Relaxed structures from a DFT study of the aqueous equilibrium [In(H2O)6]³⁺ + C2H6O2 ⇌ [In(C2H6O2)(H2O)5]³⁺ + H2O; ligand, in any protonation state: ethylene glycol

They can include metastable forms and fragments. Learned potentials proposed many of the starting structures.

A dissolved species (2 C, 16 H, 1 In and 7 O atoms, charge +3, singlet), relaxed in B3LYP-D4 in a continuum of water:
26
pbc="F F F"
In -0.357 -0.184 1.081
O -0.308 1.12 -2.16
C 1.023 0.677 -2.481
C 1.359 -0.589 -1.725
O 1.384 -0.405 -0.285
H 1.095 0.457 -3.557
H 1.744 1.475 -2.235
H 2.349 -0.948 -2.036
H 0.615 -1.374 -1.91
O 0.989 0.291 2.742
O -0.365 1.913 0.441
O -2.036 -0.06 2.478
O -1.771 -0.544 -0.568
O -0.155 -2.313 1.551
H -0.628 1.721 -2.851
H 2.141 0.148 -0.024
H 1.619 -0.412 2.982
H 1.516 1.103 2.626
H -0.38 1.895 -0.553
H -1.139 2.429 0.729
H -2.874 0.257 2.096
H -1.877 0.476 3.276
H -1.852 -1.474 -0.842
H -1.451 -0.039 -1.359
H 0.35 -2.826 0.893
H -0.99 -2.795 1.691

A dissolved species (2 C, 18 H, 1 In and 8 O atoms, charge +3, singlet), relaxed in B3LYP-D4 in a continuum of water:
29
pbc="F F F"
In 0.623 -0.391 0.763
O -0.614 0.334 -2.58
C -1.854 0.959 -2.201
C -1.741 1.507 -0.796
O -1.45 0.489 0.184
H -2.081 1.794 -2.882
H -2.669 0.218 -2.263
H -0.924 2.236 -0.72
H -2.686 2.001 -0.525
O 2.649 0.149 1.673
O 1.763 -2.339 1.13
O 1.489 0.718 -0.937
O -0.569 -1.353 2.36
O -0.142 -1.733 -0.88
O 0.321 1.469 2.006
H 2.535 -2.47 0.553
H -0.798 -2.286 2.199
H 1.752 1.632 -0.732
H 0.68 1.444 2.91
H 0.503 -2.387 -1.198
H 3.412 -0.362 1.353
H -0.591 0.197 -3.54
H -1.406 -0.901 2.568
H -0.62 1.698 2.091
H 2.897 1.083 1.56
H 1.221 -3.14 1.026
H -2.171 -0.161 0.228
H 0.846 0.76 -1.692
H -0.374 -1.165 -1.659

A dissolved species (2 C, 20 H, 1 In and 9 O atoms, charge +3, singlet), relaxed in B3LYP-D4 in a continuum of water:
32
pbc="F F F"
In -0.727 -0.373 -0.432
O 1.917 0.282 2.034
C 2.735 1.168 1.248
C 1.886 1.84 0.191
O 1.259 0.905 -0.705
H 3.55 0.59 0.78
H 3.175 1.945 1.892
H 2.52 2.527 -0.391
H 1.07 2.415 0.647
O -1.443 1.867 -0.697
O -1.864 -1.97 0.992
O -2.932 -0.346 -0.926
O 0.986 -1.609 0.343
O -0.985 -2.397 -1.551
O -0.34 -0.06 -2.648
O -0.732 0.603 1.613
H 2.379 0.037 2.851
H 1.937 0.406 -1.19
H -0.972 2.367 -1.384
H -1.282 2.349 0.132
H -1.403 -2.181 1.82
H -2.758 -1.696 1.255
H -3.234 -1.059 -1.514
H -3.189 0.491 -1.349
H 0.736 -2.47 0.718
H 1.44 -1.098 1.063
H -1.222 -3.09 -0.912
H -0.191 -2.716 -2.011
H -1.094 -0.28 -3.221
H -0.06 0.837 -2.899
H -1.336 0.179 2.244
H 0.176 0.538 2.005

A dissolved species (2 C, 16 H, 1 In and 7 O atoms, charge +3, singlet), relaxed in B3LYP-D4 in a continuum of water:
26
pbc="F F F"
In -0.4 -0.246 1.019
O -0.259 1.241 -2.136
C 1.061 0.769 -2.464
C 1.337 -0.552 -1.783
O 1.347 -0.457 -0.333
H 1.142 0.61 -3.551
H 1.807 1.523 -2.161
H 2.319 -0.929 -2.1
H 0.569 -1.297 -2.025
O 0.94 0.144 2.713
O -0.36 1.88 0.487
O -2.088 -0.12 2.41
O -1.798 -0.497 -0.66
O -0.354 -2.407 1.355
H -0.546 1.891 -2.796
H 2.123 0.045 -0.028
H 1.579 -0.565 2.911
H 1.458 0.967 2.648
H -0.356 1.912 -0.509
H -1.135 2.39 0.784
H -2.933 0.163 2.016
H -1.947 0.444 3.192
H -1.913 -1.409 -0.978
H -1.468 0.038 -1.424
H -0.628 -2.701 2.242
H 0.502 -2.837 1.173

A dissolved species (2 C, 16 H, 1 In and 7 O atoms, charge +3, singlet), relaxed in B3LYP-D4 in a continuum of water:
26
pbc="F F F"
In -0.354 -0.18 1.08
O -0.3 1.119 -2.163
C 1.03 0.672 -2.483
C 1.363 -0.593 -1.725
O 1.387 -0.406 -0.285
H 1.101 0.449 -3.559
H 1.753 1.469 -2.24
H 2.353 -0.954 -2.034
H 0.618 -1.377 -1.909
O 0.995 0.298 2.738
O -0.361 1.916 0.437
O -2.028 -0.055 2.483
O -1.766 -0.544 -0.571
O -0.153 -2.311 1.541
H -0.619 1.719 -2.856
H 2.146 0.145 -0.025
H 1.616 -0.411 2.984
H 1.531 1.101 2.613
H -0.374 1.897 -0.557
H -1.138 2.43 0.721
H -2.876 0.233 2.099
H -1.879 0.501 3.269
H -1.838 -1.475 -0.846
H -1.447 -0.036 -1.361
H 0.207 -2.851 0.814
H -0.968 -2.756 1.836

A dissolved species (2 C, 16 H, 1 In and 7 O atoms, charge +3, singlet), relaxed in B3LYP-D4 in a continuum of water:
26
pbc="F F F"
In -0.357 -0.189 1.078
O -0.316 1.124 -2.158
C 1.02 0.693 -2.477
C 1.362 -0.575 -1.729
O 1.384 -0.401 -0.288
H 1.096 0.48 -3.555
H 1.734 1.495 -2.225
H 2.356 -0.925 -2.041
H 0.624 -1.364 -1.921
O 0.995 0.292 2.732
O -0.379 1.91 0.445
O -2.038 -0.068 2.475
O -1.766 -0.557 -0.574
O -0.159 -2.314 1.569
H -0.639 1.726 -2.848
H 2.141 0.15 -0.021
H 1.602 -0.425 2.992
H 1.547 1.083 2.596
H -0.396 1.895 -0.549
H -1.158 2.417 0.735
H -2.876 0.248 2.093
H -1.881 0.465 3.276
H -1.836 -1.487 -0.852
H -1.45 -0.045 -1.361
H 0.388 -2.823 0.944
H -0.996 -2.803 1.664

A dissolved species (2 C, 20 H, 1 In and 9 O atoms, charge +3, singlet), relaxed in B3LYP-D4 in a continuum of water:
32
pbc="F F F"
In -0.727 -0.369 -0.435
O 1.916 0.287 2.029
C 2.735 1.171 1.241
C 1.886 1.848 0.188
O 1.255 0.916 -0.71
H 3.547 0.592 0.771
H 3.18 1.947 1.884
H 2.519 2.535 -0.394
H 1.072 2.422 0.647
O -1.427 1.876 -0.73
O -1.868 -1.97 0.988
O -2.933 -0.328 -0.915
O 0.99 -1.602 0.336
O -0.981 -2.393 -1.557
O -0.343 -0.056 -2.654
O -0.734 0.599 1.613
H 2.377 0.045 2.847
H 1.93 0.422 -1.204
H -0.796 2.397 -1.254
H -1.454 2.309 0.14
H -1.387 -2.21 1.796
H -2.748 -1.686 1.284
H -3.257 -1.082 -1.436
H -3.173 0.474 -1.411
H 0.742 -2.466 0.706
H 1.441 -1.094 1.059
H -1.228 -3.087 -0.922
H -0.183 -2.714 -2.008
H -1.078 -0.337 -3.224
H -0.128 0.854 -2.917
H -1.325 0.156 2.244
H 0.178 0.544 1.998

A dissolved species with 12 outer waters (2 C, 40 H, 1 In and 19 O atoms, charge +3, singlet), relaxed in B3LYP-D4 in a continuum of water:
62
pbc="F F F"
In 0.172 -0.64 0.673
O -0.032 0.063 -2.774
C 1.228 -0.526 -3.119
C 1.586 -1.63 -2.147
O 1.752 -1.16 -0.798
H 1.175 -0.963 -4.13
H 2.013 0.25 -3.117
H 2.527 -2.102 -2.467
H 0.8 -2.398 -2.118
O 1.731 -0.068 2.071
O 0.175 1.318 -0.385
O -1.28 -0.042 2.173
O -1.429 -1.129 -0.807
O 0.116 -2.712 1.356
H -0.394 0.559 -3.553
H 2.595 -0.628 -0.7
H 2.517 -0.697 2.04
H 2.089 0.82 1.779
H 0.1 1.083 -1.347
H -0.568 1.95 -0.165
H -2.194 -0.017 1.766
H -1.068 0.887 2.49
H -1.653 -2.096 -0.795
H -1.113 -0.858 -1.706
H 0.96 -3.205 1.162
H -0.624 -3.202 0.904
O -3.536 -0.157 0.767
H -2.986 -0.356 -0.017
H -3.921 0.736 0.61
O -0.966 1.376 -4.932
H -1.022 2.338 -4.816
H -1.861 1.108 -5.196
O -0.626 2.453 2.812
H 0.342 2.487 2.746
H -0.951 2.84 1.966
O 2.37 4.467 2.406
H 1.46 4.604 2.715
H 2.601 5.293 1.952
O 3.836 -1.639 1.794
H 3.452 -2.471 1.439
H 4.14 -1.141 1.009
O -2.014 -3.61 -0.025
H -2.123 -4.462 -0.473
H -2.86 -3.427 0.468
O -4.328 2.459 0.348
H -4.837 2.878 1.061
H -4.825 2.652 -0.464
O -4.173 -2.784 1.379
H -5.047 -3.057 1.061
H -4.119 -1.818 1.195
O 2.522 2.185 0.906
H 1.726 2.159 0.336
H 2.486 3.037 1.406
O 2.47 -3.905 0.858
H 2.642 -4.748 1.308
H 2.602 -4.088 -0.086
O 3.975 0.209 -0.353
H 4.546 0.464 -1.094
H 3.651 1.046 0.051
O -1.652 3.111 0.336
H -2.621 2.919 0.308
H -1.538 3.984 -0.069

A dissolved species with 12 outer waters (2 C, 42 H, 1 In and 20 O atoms, charge +3, singlet), relaxed in B3LYP-D4 in a continuum of water:
65
pbc="F F F"
In 0.074 0.591 0.553
O -0.947 0.816 -2.947
C -2.257 1.352 -2.746
C -2.28 2.127 -1.444
O -1.943 1.309 -0.318
H -2.525 2.035 -3.57
H -2.996 0.532 -2.716
H -1.551 2.949 -1.475
H -3.282 2.556 -1.29
O 2.024 1.725 1.35
O 1.519 -0.928 1.314
O 0.92 1.622 -1.239
O -1.259 -0.765 1.784
O -0.337 -0.974 -1
O -0.599 2.178 1.927
H 2.449 -0.854 0.986
H -0.946 -1.701 1.679
H 1.112 2.579 -1.071
H -0.06 2.178 2.754
H 0.448 -1.503 -1.304
H 2.841 1.26 1.047
H -0.843 0.429 -3.859
H -1.201 -0.544 2.756
H -1.546 2.071 2.235
H 2.05 2.624 0.953
H 1.186 -1.854 1.227
H -2.73 0.81 0.021
H 0.306 1.526 -2.014
H -0.641 -0.481 -1.804
O 0.69 -2.761 -4.616
H 1.365 -3.023 -5.265
H 0.041 -3.484 -4.633
O -0.021 -3.137 1.314
H 0.047 -3.849 1.999
H -0.251 -3.579 0.483
O 1.715 -2.315 -2.101
H 1.387 -2.568 -2.998
H 2.083 -3.12 -1.707
O -0.49 -0.321 -5.316
H -1.273 -0.505 -5.857
H -0.099 -1.203 -5.116
O 3.145 0.064 -2.129
H 2.414 0.675 -1.902
H 2.705 -0.815 -2.183
O 1.668 4.001 -0.226
H 2.381 4.528 -0.621
H 0.995 4.643 0.053
O 1.133 1.702 3.995
H 1.471 2.387 4.591
H 1.751 1.669 3.234
O 0.157 -5.093 3.195
H -0.579 -5.078 3.829
H 0.954 -5.035 3.745
O 3.887 -0.038 0.441
H 3.789 -0.023 -0.55
H 4.812 -0.241 0.644
O -3.796 -0.065 1.021
H -4.48 -0.671 0.699
H -3.042 -0.618 1.325
O -1.113 0.06 4.323
H -0.275 0.573 4.361
H -1.08 -0.568 5.061
O -3.001 1.78 3.033
H -2.577 1.161 3.662
H -3.499 1.202 2.42
